Relaxed surfaces of BaZrP2 (P63/mmc)

Miller indices refer to the conventional cell with roughly a = 4.0 Å, c = 14.7 Å. A slab's termination, or an adsorbate's site, needn't be the most stable one. Unless it was free, the lattice is the bulk crystal's, which may come from another functional.

A (10-12) slab (16 Ba, 32 P and 16 Zr atoms), relaxed in r2SCAN:
64
Lattice="7.9549 0 0 0 16.0331 0 0 0 28.4358" pbc="T T F"
P 3.982 10.813 8.026
Ba 0.003 7.721 8.798
Ba 3.982 7.736 8.788
P 0.005 12.392 8.785
P 1.978 5.3 9.195
P 5.985 5.296 9.185
Zr 2.218 11.324 9.737
Zr 5.747 11.325 9.737
P 5.966 1.848 9.944
P 1.998 1.851 9.944
Zr 0.005 3.674 9.889
Zr 3.982 3.68 9.884
Ba 0.005 15.578 9.872
Ba 3.982 15.626 9.887
P 1.991 9.128 10.949
P 5.971 9.129 10.949
P 0.007 12.397 11.04
P 3.982 12.454 11.2
Ba 1.995 6.342 12.236
Ba 5.97 6.347 12.225
P 0.003 3.886 12.384
P 3.985 3.887 12.379
Zr 0 10.006 12.633
Zr 1.994 2.068 12.706
Zr 5.971 2.065 12.704
Zr 3.988 10.005 12.724
P 0.006 0.307 12.996
P 3.981 0.286 12.996
Ba 1.969 13.896 13.041
Ba 5.997 13.893 13.045
P 3.995 7.819 14.175
P 7.949 7.831 14.163
P 1.981 10.934 14.205
P 5.982 10.921 14.217
Ba 4.007 4.856 15.337
Ba 7.934 4.859 15.334
P 1.995 2.433 15.384
P 5.97 2.411 15.383
Zr 0.005 0.654 15.675
Zr 3.982 0.652 15.673
Zr 1.988 8.747 15.656
Zr 5.975 8.746 15.747
P 1.992 14.865 15.999
P 5.974 14.866 15.995
Ba 3.981 12.411 16.144
Ba 0.006 12.405 16.155
P 1.993 6.297 17.179
P 5.969 6.355 17.338
P 0.005 9.622 17.431
P 3.985 9.623 17.431
P 0.01 0.871 18.434
P 3.978 0.869 18.434
Ba 1.994 3.127 18.493
Ba 5.971 3.175 18.507
Zr 1.994 15.073 18.494
Zr 5.971 15.079 18.49
Zr 0.229 7.426 18.642
Zr 3.758 7.427 18.642
P 3.999 13.452 19.184
P 7.946 13.457 19.194
P 5.971 6.358 19.593
Ba 1.994 11.016 19.594
Ba 5.973 11.035 19.584
P 1.993 7.935 20.353

A (0001) slab (4 Ba, 8 P and 4 Zr atoms), relaxed in r2SCAN:
16
Lattice="3.9775 0 0 0 6.8892 0 0 0 30.2776" pbc="T T F"
Ba 1.989 5.765 8.24
P 1.989 1.147 10.114
P 0 4.583 10.054
Zr 0 0.037 11.532
Zr 1.989 3.393 11.504
P 0 2.317 12.928
P 1.989 5.721 12.965
Ba 0 4.594 15.114
Ba 1.989 1.149 15.164
P 0 2.276 17.313
P 1.989 5.761 17.349
Zr 1.989 3.482 18.745
Zr 0 6.838 18.773
P 1.989 1.138 20.224
P 0 4.592 20.163
Ba 0 2.32 22.038

A (10-11) slab (16 Ba, 32 P and 16 Zr atoms), relaxed in r2SCAN with the first 30 atoms held:
64
Lattice="7.9549 0 0 1.9887 14.8817 0 0 0 30.3735" pbc="T T F"
P 3.977 14.415 12.42
P 7.955 14.415 12.42
Zr 3.977 5.448 12.647
Zr 7.955 5.448 12.647
P 1.989 11.362 12.874
P 5.966 11.362 12.874
P 1.989 3.788 13.433
P 5.966 3.788 13.433
Ba 3.977 1.395 14.044
Ba 7.955 1.395 14.044
Zr 3.977 12.49 14.323
Zr 7.955 12.49 14.323
Ba 1.989 8.703 14.602
Ba 5.966 8.703 14.602
P 3.977 6.31 15.213
P 7.955 6.31 15.213
P 1.989 13.618 15.771
P 5.966 13.618 15.771
Zr 1.989 4.65 15.998
Zr 5.966 4.65 15.998
P 3.977 10.565 16.225
P 7.955 10.565 16.225
P 3.977 2.991 16.784
P 7.955 2.991 16.784
Ba 1.989 0.598 17.395
Ba 5.966 0.598 17.395
Zr 1.989 11.693 17.674
Zr 5.966 11.693 17.674
Ba 3.977 7.906 17.953
Ba 7.955 7.906 17.953
Ba 1.989 10.378 7.881
Ba 5.967 10.378 7.881
P 3.978 7.967 8.534
P 7.955 7.967 8.534
Zr 1.989 6.464 9.528
Zr 5.966 6.464 9.527
P 3.978 12.245 9.523
P 7.955 12.245 9.523
P 3.978 4.679 9.979
P 7.955 4.679 9.979
Ba 1.989 2.466 10.574
Ba 5.966 2.466 10.575
Zr 1.989 13.105 11.133
Zr 5.966 13.106 11.133
Ba 3.978 9.532 11.278
Ba 7.954 9.533 11.278
P 1.989 7.155 11.929
P 5.966 7.154 11.929
P 1.985 5.469 18.537
P 5.97 5.455 18.538
Zr 3.978 3.774 19.145
Zr 7.954 3.778 19.141
P 3.987 12.981 19.119
P 7.946 12.981 19.119
P 1.989 9.761 19.458
P 5.966 9.814 19.656
P 2.01 2.257 20.136
P 5.945 2.254 20.135
Zr 3.728 11.1 20.772
Zr 8.204 11.1 20.772
Ba 5.966 14.797 21.017
Ba 1.989 14.858 21.014
P 5.966 10.41 21.805
P 1.989 11.998 22.321

A (10-10) slab (6 Ba, 12 P and 6 Zr atoms), relaxed in r2SCAN with the first 8 atoms held:
24
Lattice="3.9775 0 0 0 14.4776 0 0 0 27.282" pbc="T T F"
Ba 1.989 3.619 12.493
P 1.989 8.671 12.493
P 1.989 13.045 12.493
Zr 0 0 13.641
Zr 0 7.239 13.641
P 1.989 1.432 14.789
P 1.989 5.806 14.789
Ba 1.989 10.858 14.789
Ba 1.989 10.858 7.851
P 0 8.673 9.058
P 0 13.043 9.058
Zr 1.989 7.384 10.367
Zr 1.989 14.333 10.367
P 0 1.371 11.334
P 0 5.867 11.334
Ba 0 10.858 11.351
Ba 0 3.619 15.931
P 0 8.61 15.948
P 0 13.106 15.948
Zr 1.989 0.145 16.915
Zr 1.989 7.094 16.915
P 0 1.434 18.224
P 0 5.804 18.224
Ba 1.989 3.619 19.431

A (21-30) slab (16 Ba, 32 P and 16 Zr atoms), relaxed in r2SCAN:
64
Lattice="10.5234 0 0 0 14.4776 0 0 0 26.6495" pbc="T T F"
Ba 2.582 10.858 7.675
P 4.662 8.555 8.375
P 4.662 13.162 8.375
Ba 9.07 10.858 9.011
P 8.854 1.265 9.11
Ba 0.504 3.619 9.1
P 8.854 5.973 9.11
Zr 6.658 7.269 9.29
Zr 6.658 14.447 9.29
P 0.929 8.808 9.561
P 0.929 12.908 9.561
Zr 3.096 7.541 10.248
Zr 3.096 14.175 10.248
Ba 5.27 10.858 10.483
P 5.201 1.365 10.693
Ba 7.432 3.619 10.733
P 5.201 5.874 10.693
P 7.581 8.805 11.057
P 7.581 12.912 11.057
Zr 9.83 7.277 11.196
Zr 9.83 14.44 11.196
P 1.503 1.432 11.556
P 1.503 5.807 11.556
Ba 1.456 10.858 11.916
Ba 3.666 3.619 12.075
P 3.785 8.751 12.365
P 3.785 12.965 12.365
Zr 6.107 7.247 12.821
Zr 6.107 14.469 12.821
P 8.311 1.373 13.068
P 8.311 5.866 13.068
Ba 10.483 3.619 13.324
Ba 8.308 10.858 13.325
P 10.481 8.611 13.582
P 10.481 13.105 13.582
Zr 2.162 0.009 13.828
Zr 2.162 7.23 13.828
P 4.483 1.512 14.285
P 4.483 5.727 14.285
Ba 4.602 10.858 14.575
Ba 6.812 3.619 14.734
P 6.766 8.67 15.094
P 6.766 13.046 15.094
Zr 8.962 0.038 15.453
Zr 8.962 7.201 15.453
P 0.687 1.566 15.592
P 0.687 5.673 15.592
Ba 0.836 10.858 15.917
P 3.067 8.604 15.956
P 3.067 13.113 15.956
Ba 2.998 3.619 16.167
Zr 5.173 0.302 16.401
Zr 5.173 6.936 16.401
P 7.339 1.569 17.088
P 7.339 5.669 17.088
Zr 1.61 0.03 17.359
Zr 1.61 7.209 17.359
P 9.938 8.504 17.539
Ba 7.764 10.858 17.549
P 9.938 13.212 17.539
Ba 9.722 3.619 17.638
P 3.606 1.316 18.275
P 3.606 5.923 18.275
Ba 5.686 3.619 18.974
